Relaxed structures from a DFT study of C on Si's site at the Lomer edge dislocation in Si (Fd-3m)

They can include metastable forms and reference structures, such as a clean host or a free molecule. Learned potentials proposed many of the starting structures, and made any amorphous part.

The defect in the dipole's cell (CSi559, charge +2), relaxed in r2SCAN:
560
Lattice="19.118 -19.3038 -1.9265 19.1181 19.3038 1.9234 0 0 15.3992" pbc="T T T"
Si 29.427 -4.419 -0.276
Si 27.423 -5.948 -0.076
Si 31.866 -0.663 -0.061
Si 19.195 -17.256 -0.002
Si 17.368 -15.868 -0.011
Si 21.21 -15.866 -0.002
Si 15.894 -11.69 -0.004
Si 19.627 -11.745 -0.004
Si 23.473 -11.725 -0.002
Si 12.129 -11.565 -0.002
Si 25.454 -10.357 -0.003
Si 10.2 -10.295 -0.001
Si 14.054 -10.298 -0.002
Si 17.782 -10.324 -0.004
Si 21.55 -10.346 -0.003
Si 8.274 -6.471 0
Si 12.114 -6.472 -0.001
Si 15.824 -6.308 -0.003
Si 19.533 -6.192 -0.004
Si 23.409 -6.163 -0.005
Si 31.293 -6.019 -0.03
Si 10.195 -5.233 0
Si 6.492 -5.019 0.002
Si 13.899 -5.018 -0.002
Si 17.582 -4.81 -0.003
Si 21.402 -4.803 -0.004
Si 33.36 -4.76 -0.001
Si 25.303 -4.733 -0.013
Si 8.998 -1.238 0
Si 11.379 -1.238 0
Si 5.409 -0.761 0.001
Si 14.966 -0.76 -0.002
Si 1.535 -0.711 0
Si 18.837 -0.706 -0.002
Si 22.709 -0.663 0.001
Si 35.889 -0.68 -0.006
Si 26.646 -0.539 0
Si 29.336 -3.104 1.818
Si 18.846 -18.596 1.925
Si 17.573 -14.505 1.916
Si 21.397 -14.495 1.923
Si 19.524 -13.117 1.919
Si 23.397 -13.128 1.923
Si 15.823 -13.005 1.92
Si 10.196 -9.016 1.924
Si 14.051 -9.014 1.923
Si 17.784 -8.986 1.921
Si 21.555 -8.954 1.921
Si 25.476 -8.896 1.902
Si 29.318 -8.906 1.913
Si 8.266 -7.746 1.926
Si 12.13 -7.746 1.924
Si 15.897 -7.622 1.922
Si 19.63 -7.561 1.921
Si 23.475 -7.563 1.919
Si 27.412 -7.42 1.88
Si 10.191 -3.989 1.925
Si 6.584 -3.718 1.926
Si 13.798 -3.718 1.923
Si 17.381 -3.454 1.921
Si 21.214 -3.433 1.92
Si 33.464 -3.352 1.919
Si 25.171 -3.339 1.914
Si 8.504 -2.471 1.926
Si 11.879 -2.471 1.924
Si 4.986 -2.092 1.927
Si 15.398 -2.09 1.923
Si 19.199 -2.048 1.922
Si 23.062 -2.019 1.92
Si 35.564 -2.028 1.923
Si 27.07 -1.897 1.906
Si 31.56 -1.907 1.926
Si 7.937 1.902 1.925
Si 12.442 1.901 1.924
Si 3.937 2.023 1.925
Si 16.443 2.024 1.924
Si 20.302 2.054 1.925
Si 24.099 2.099 1.928
Si 34.495 2.059 1.9
Si 31.001 2.44 1.91
Si 27.622 2.47 1.921
Si 10.189 3.119 1.925
Si 6.041 3.35 1.924
Si 14.339 3.348 1.925
Si 18.29 3.437 1.926
Si 22.119 3.461 1.927
Si 25.706 3.72 1.925
Si 32.914 3.7 1.915
Si 29.322 3.972 1.915
Si 8.261 7.494 1.923
Si 12.132 7.489 1.924
Si 16.04 7.569 1.926
Si 19.88 7.561 1.926
Si 23.613 7.621 1.925
Si 27.384 7.741 1.922
Si 10.198 8.938 1.922
Si 14.063 8.934 1.926
Si 17.959 8.955 1.926
Si 21.726 8.984 1.926
Si 25.462 9.008 1.924
Si 23.686 12.995 1.925
Si 16.133 13.126 1.927
Si 19.985 13.108 1.925
Si 18.12 14.495 1.927
Si 21.932 14.49 1.926
Si 17.383 -15.852 3.848
Si 21.215 -15.863 3.85
Si 15.895 -11.693 3.847
Si 19.626 -11.748 3.847
Si 23.48 -11.715 3.842
Si 12.13 -11.569 3.848
Si 10.201 -10.296 3.849
Si 14.054 -10.3 3.848
Si 17.782 -10.325 3.846
Si 21.55 -10.346 3.846
Si 25.463 -10.339 3.836
Si 8.274 -6.471 3.85
Si 12.113 -6.472 3.849
Si 15.823 -6.308 3.846
Si 19.53 -6.192 3.846
Si 23.401 -6.161 3.844
Si 27.362 -6.022 3.836
Si 31.276 -6.031 3.839
Si 10.195 -5.233 3.85
Si 13.899 -5.018 3.848
Si 17.581 -4.811 3.846
Si 21.398 -4.803 3.846
Si 25.295 -4.734 3.842
Si 33.34 -4.742 3.846
Si 29.319 -4.565 3.797
Si 11.381 -1.239 3.85
Si 14.968 -0.76 3.848
Si 18.842 -0.707 3.847
Si 22.723 -0.669 3.845
Si 35.905 -0.674 3.847
Si 26.674 -0.556 3.841
Si 31.963 -0.557 3.848
Si 12.837 0.553 3.849
Si 16.782 0.672 3.849
Si 20.662 0.71 3.848
Si 24.539 0.759 3.845
Si 34.091 0.753 3.846
Si 28.125 1.237 3.845
Si 30.505 1.231 3.848
Si 10.192 4.581 3.849
Si 6.17 4.748 3.849
Si 14.214 4.745 3.85
Si 25.611 5.018 3.849
Si 33.017 5.004 3.842
Si 29.32 5.22 3.841
Si 8.232 6.047 3.849
Si 12.154 6.043 3.849
Si 27.402 6.463 3.845
Si 31.238 6.462 3.845
Si 25.459 10.291 3.849
Si 14.058 10.38 3.842
Si 12.131 11.84 3.835
Si 20.306 17.252 3.85
Si 19.201 -17.253 3.85
Si 6.491 -5.019 3.851
Si 9 -1.238 3.85
Si 5.412 -0.76 3.851
Si 1.543 -0.709 3.851
Si 7.544 0.553 3.85
Si 3.602 0.672 3.851
Si 18.109 4.807 3.851
Si 21.926 4.814 3.851
Si 16.109 6.169 3.851
Si 19.977 6.194 3.851
Si 23.686 6.307 3.85
Si 17.961 10.345 3.851
Si 21.726 10.32 3.85
Si 16.044 11.731 3.852
Si 19.882 11.742 3.851
Si 23.616 11.681 3.851
Si 22.121 15.847 3.85
Si 18.294 15.866 3.85
Si 18.846 -18.597 5.775
Si 17.574 -14.504 5.78
Si 21.402 -14.488 5.774
Si 19.525 -13.115 5.775
Si 23.404 -13.116 5.773
Si 15.824 -13.005 5.775
Si 10.195 -9.015 5.773
Si 14.051 -9.014 5.772
Si 17.783 -8.986 5.771
Si 21.553 -8.953 5.771
Si 25.458 -8.917 5.772
Si 29.314 -8.916 5.772
Si 8.265 -7.746 5.775
Si 12.13 -7.746 5.774
Si 15.896 -7.622 5.772
Si 19.628 -7.561 5.771
Si 23.472 -7.563 5.771
Si 27.385 -7.465 5.772
Si 10.192 -3.989 5.774
Si 6.585 -3.718 5.776
Si 13.798 -3.718 5.772
Si 17.381 -3.454 5.771
Si 21.214 -3.433 5.77
Si 25.168 -3.342 5.771
Si 33.466 -3.348 5.773
Si 29.321 -3.113 5.772
Si 8.505 -2.471 5.775
Si 11.879 -2.471 5.774
Si 4.987 -2.092 5.776
Si 15.398 -2.091 5.772
Si 19.2 -2.048 5.772
Si 23.062 -2.02 5.771
Si 35.569 -2.024 5.773
Si 27.067 -1.897 5.771
Si 31.57 -1.903 5.772
Si 7.938 1.903 5.775
Si 12.443 1.902 5.774
Si 3.94 2.025 5.776
Si 16.445 2.024 5.774
Si 20.307 2.051 5.772
Si 24.112 2.088 5.771
Si 34.521 2.085 5.772
Si 27.629 2.469 5.771
Si 31.003 2.465 5.772
Si 10.19 3.121 5.775
Si 14.34 3.348 5.775
Si 6.044 3.352 5.775
Si 18.293 3.436 5.775
Si 22.128 3.453 5.774
Si 25.711 3.716 5.773
Si 32.923 3.71 5.771
Si 29.319 3.984 5.772
Si 8.26 7.499 5.771
Si 12.128 7.496 5.771
Si 16.034 7.577 5.773
Si 19.879 7.562 5.775
Si 23.614 7.621 5.773
Si 27.387 7.736 5.772
Si 10.194 8.945 5.769
Si 14.054 8.946 5.771
Si 17.957 8.956 5.776
Si 21.726 8.984 5.775
Si 25.465 9.005 5.774
Si 23.683 12.996 5.775
Si 16.115 13.136 5.774
Si 19.979 13.11 5.775
Si 18.113 14.497 5.775
Si 21.928 14.491 5.775
Si 19.196 -17.255 7.7
Si 17.368 -15.868 7.706
Si 21.212 -15.864 7.697
Si 15.895 -11.69 7.699
Si 19.629 -11.744 7.698
Si 23.48 -11.715 7.704
Si 12.129 -11.565 7.699
Si 10.2 -10.295 7.699
Si 14.054 -10.297 7.698
Si 17.783 -10.323 7.697
Si 21.552 -10.344 7.698
Si 25.463 -10.339 7.709
Si 8.273 -6.471 7.699
Si 12.113 -6.472 7.698
Si 15.823 -6.308 7.696
Si 19.53 -6.192 7.696
Si 23.401 -6.161 7.698
Si 27.362 -6.022 7.708
Si 31.276 -6.031 7.706
Si 10.195 -5.234 7.699
Si 6.491 -5.019 7.701
Si 13.899 -5.018 7.698
Si 17.581 -4.81 7.696
Si 21.398 -4.803 7.696
Si 25.295 -4.734 7.7
Si 33.34 -4.742 7.7
Si 29.319 -4.565 7.747
Si 9.001 -1.238 7.7
Si 11.381 -1.239 7.699
Si 5.413 -0.761 7.701
Si 14.968 -0.76 7.697
Si 1.544 -0.709 7.701
Si 18.842 -0.707 7.696
Si 22.723 -0.669 7.696
Si 35.905 -0.674 7.699
Si 26.673 -0.555 7.701
Si 31.964 -0.557 7.698
Si 7.544 0.553 7.7
Si 12.838 0.552 7.699
Si 3.603 0.672 7.7
Si 16.783 0.671 7.698
Si 20.663 0.709 7.697
Si 24.539 0.759 7.699
Si 34.091 0.753 7.699
Si 28.125 1.237 7.697
Si 30.505 1.231 7.697
Si 10.191 4.585 7.699
Si 14.213 4.748 7.699
Si 6.172 4.752 7.699
Si 18.106 4.81 7.697
Si 21.926 4.813 7.694
Si 25.61 5.018 7.696
Si 33.017 5.005 7.701
Si 29.32 5.22 7.703
Si 12.152 6.049 7.699
Si 8.231 6.052 7.699
Si 16.105 6.174 7.698
Si 19.977 6.193 7.698
Si 23.686 6.308 7.698
Si 27.403 6.463 7.7
Si 31.239 6.462 7.699
Si 17.957 10.348 7.699
Si 21.725 10.321 7.699
Si 25.459 10.291 7.697
Si 14.055 10.378 7.699
Si 16.039 11.735 7.699
Si 19.88 11.742 7.7
Si 23.615 11.682 7.699
Si 12.129 11.832 7.699
Si 22.122 15.847 7.7
Si 18.295 15.867 7.7
Si 20.308 17.253 7.699
Si 18.836 -18.598 9.624
Si 17.573 -14.503 9.624
Si 21.396 -14.495 9.622
Si 19.524 -13.115 9.623
Si 23.396 -13.128 9.622
Si 15.821 -13.006 9.623
Si 10.195 -9.014 9.623
Si 14.051 -9.013 9.623
Si 17.785 -8.985 9.622
Si 21.556 -8.952 9.623
Si 25.476 -8.895 9.642
Si 29.318 -8.907 9.631
Si 8.265 -7.745 9.625
Si 12.13 -7.745 9.624
Si 15.897 -7.621 9.622
Si 19.631 -7.56 9.621
Si 23.476 -7.562 9.625
Si 10.191 -3.989 9.624
Si 6.584 -3.718 9.625
Si 13.798 -3.718 9.622
Si 17.381 -3.454 9.62
Si 21.214 -3.432 9.621
Si 33.464 -3.352 9.627
Si 25.171 -3.34 9.628
Si 8.504 -2.472 9.624
Si 11.879 -2.471 9.624
Si 4.986 -2.093 9.625
Si 15.398 -2.09 9.622
Si 19.199 -2.048 9.622
Si 23.062 -2.019 9.622
Si 35.564 -2.028 9.623
Si 27.07 -1.897 9.636
Si 31.56 -1.908 9.619
Si 7.937 1.903 9.624
Si 12.441 1.902 9.623
Si 3.937 2.025 9.625
Si 16.442 2.025 9.622
Si 20.302 2.054 9.618
Si 24.101 2.099 9.615
Si 34.495 2.059 9.644
Si 31.001 2.44 9.635
Si 27.622 2.469 9.62
Si 10.189 3.121 9.623
Si 14.338 3.349 9.623
Si 6.042 3.352 9.624
Si 18.289 3.438 9.621
Si 22.12 3.461 9.621
Si 25.706 3.72 9.621
Si 32.914 3.7 9.627
Si 29.322 3.972 9.629
Si 8.26 7.499 9.627
Si 12.129 7.496 9.626
Si 16.034 7.576 9.624
Si 19.88 7.561 9.621
Si 23.613 7.621 9.621
Si 27.383 7.741 9.622
Si 10.194 8.945 9.629
Si 14.055 8.946 9.626
Si 17.957 8.955 9.622
Si 21.725 8.984 9.624
Si 25.462 9.008 9.623
Si 23.684 12.995 9.624
Si 16.115 13.135 9.625
Si 19.979 13.11 9.624
Si 18.113 14.497 9.624
Si 21.929 14.49 9.624
Si 27.412 -7.42 9.665
Si 29.336 -3.104 9.726
Si 19.193 -17.257 11.549
Si 17.369 -15.864 11.547
Si 21.209 -15.867 11.547
Si 15.894 -11.69 11.547
Si 19.627 -11.745 11.547
Si 23.473 -11.725 11.547
Si 12.128 -11.564 11.548
Si 25.454 -10.356 11.548
Si 10.199 -10.294 11.549
Si 14.053 -10.297 11.548
Si 17.782 -10.324 11.546
Si 21.55 -10.346 11.547
Si 8.274 -6.471 11.549
Si 12.114 -6.471 11.548
Si 15.825 -6.307 11.546
Si 19.534 -6.191 11.546
Si 23.409 -6.162 11.548
Si 10.195 -5.233 11.549
Si 13.9 -5.018 11.547
Si 17.582 -4.81 11.546
Si 21.403 -4.802 11.546
Si 33.36 -4.76 11.547
Si 8.998 -1.238 11.549
Si 11.379 -1.238 11.549
Si 14.966 -0.759 11.546
Si 18.837 -0.706 11.545
Si 22.71 -0.662 11.54
Si 26.648 -0.539 11.541
Si 7.541 0.553 11.549
Si 12.836 0.553 11.548
Si 3.597 0.671 11.55
Si 16.779 0.673 11.547
Si 20.653 0.715 11.544
Si 24.516 0.777 11.546
Si 10.191 4.581 11.549
Si 6.17 4.748 11.549
Si 14.214 4.745 11.548
Si 18.108 4.807 11.546
Si 21.924 4.815 11.545
Si 25.607 5.021 11.545
Si 33.013 5.004 11.549
Si 29.316 5.225 11.547
Si 8.231 6.047 11.549
Si 12.153 6.043 11.548
Si 16.109 6.169 11.547
Si 19.976 6.195 11.547
Si 23.683 6.31 11.547
Si 27.399 6.466 11.547
Si 31.237 6.464 11.547
Si 17.962 10.344 11.547
Si 21.726 10.32 11.549
Si 25.458 10.292 11.547
Si 16.045 11.73 11.547
Si 19.882 11.742 11.549
Si 23.615 11.682 11.549
Si 22.121 15.847 11.549
Si 18.294 15.866 11.549
Si 20.307 17.252 11.548
Si 31.293 -6.019 11.575
Si 27.424 -5.948 11.62
Si 6.492 -5.019 11.551
Si 25.304 -4.733 11.556
Si 5.409 -0.761 11.55
Si 1.535 -0.711 11.551
Si 31.866 -0.663 11.606
Si 35.889 -0.679 11.551
Si 34.04 0.706 11.573
Si 28.109 1.244 11.551
Si 30.487 1.197 11.558
Si 14.058 10.379 11.555
Si 12.132 11.84 11.563
Si 29.427 -4.419 11.821
Si 18.835 -18.599 13.473
Si 17.573 -14.504 13.47
Si 21.395 -14.496 13.472
Si 19.524 -13.116 13.471
Si 23.396 -13.129 13.472
Si 15.821 -13.006 13.47
Si 10.195 -9.014 13.473
Si 14.051 -9.012 13.472
Si 17.784 -8.985 13.471
Si 21.553 -8.954 13.471
Si 25.457 -8.924 13.472
Si 29.324 -8.914 13.472
Si 8.265 -7.745 13.475
Si 12.13 -7.745 13.473
Si 15.897 -7.621 13.471
Si 19.63 -7.56 13.471
Si 23.474 -7.567 13.471
Si 27.384 -7.471 13.472
Si 10.189 -3.989 13.474
Si 6.582 -3.718 13.476
Si 13.795 -3.718 13.472
Si 17.375 -3.455 13.47
Si 21.198 -3.434 13.47
C 29.718 -3.386 13.472
Si 33.446 -3.377 13.473
Si 25.118 -3.339 13.471
Si 8.502 -2.471 13.474
Si 11.877 -2.471 13.474
Si 31.351 -2.171 13.472
Si 4.983 -2.093 13.475
Si 15.394 -2.089 13.472
Si 19.19 -2.045 13.472
Si 23.029 -2.003 13.471
Si 35.548 -2.031 13.472
Si 26.964 -1.873 13.471
Si 7.936 1.901 13.474
Si 12.441 1.901 13.473
Si 3.935 2.023 13.475
Si 16.442 2.024 13.472
Si 20.302 2.053 13.471
Si 24.096 2.103 13.471
Si 34.499 2.062 13.472
Si 30.99 2.446 13.472
Si 27.614 2.479 13.471
Si 10.188 3.119 13.473
Si 6.04 3.349 13.474
Si 14.339 3.348 13.473
Si 18.289 3.438 13.473
Si 22.116 3.464 13.473
Si 25.699 3.727 13.473
Si 32.91 3.697 13.471
Si 29.316 3.98 13.472
Si 8.261 7.494 13.475
Si 12.132 7.489 13.474
Si 16.04 7.569 13.472
Si 19.88 7.561 13.473
Si 23.613 7.621 13.472
Si 27.383 7.74 13.472
Si 10.198 8.938 13.476
Si 14.063 8.934 13.472
Si 17.959 8.955 13.473
Si 21.726 8.984 13.474
Si 25.462 9.008 13.473
Si 23.686 12.995 13.474
Si 16.133 13.126 13.471
Si 19.985 13.108 13.474
Si 18.12 14.494 13.473
Si 21.932 14.49 13.474
Si 7.541 0.552 15.399
Si 12.836 0.553 15.398
Si 3.597 0.67 15.4
Si 16.779 0.673 15.398
Si 20.653 0.715 15.399
Si 34.04 0.706 15.37
Si 24.514 0.778 15.398
Si 28.108 1.244 15.391
Si 30.487 1.197 15.386
Si 10.192 4.58 15.399
Si 6.17 4.747 15.399
Si 14.215 4.744 15.399
Si 18.108 4.807 15.399
Si 21.924 4.815 15.4
Si 25.607 5.021 15.399
Si 33.013 5.004 15.392
Si 29.316 5.225 15.395
Si 8.231 6.045 15.398
Si 12.154 6.042 15.399
Si 16.109 6.169 15.399
Si 19.976 6.195 15.4
Si 23.683 6.31 15.4
Si 27.399 6.466 15.397
Si 31.237 6.464 15.396
Si 17.964 10.343 15.399
Si 21.728 10.319 15.399
Si 25.459 10.292 15.398
Si 14.073 10.359 15.399
Si 16.048 11.729 15.399
Si 19.884 11.741 15.4
Si 23.616 11.682 15.4
Si 12.159 11.814 15.399
Si 22.117 15.846 15.399
Si 18.283 15.862 15.399
Si 20.299 17.25 15.399
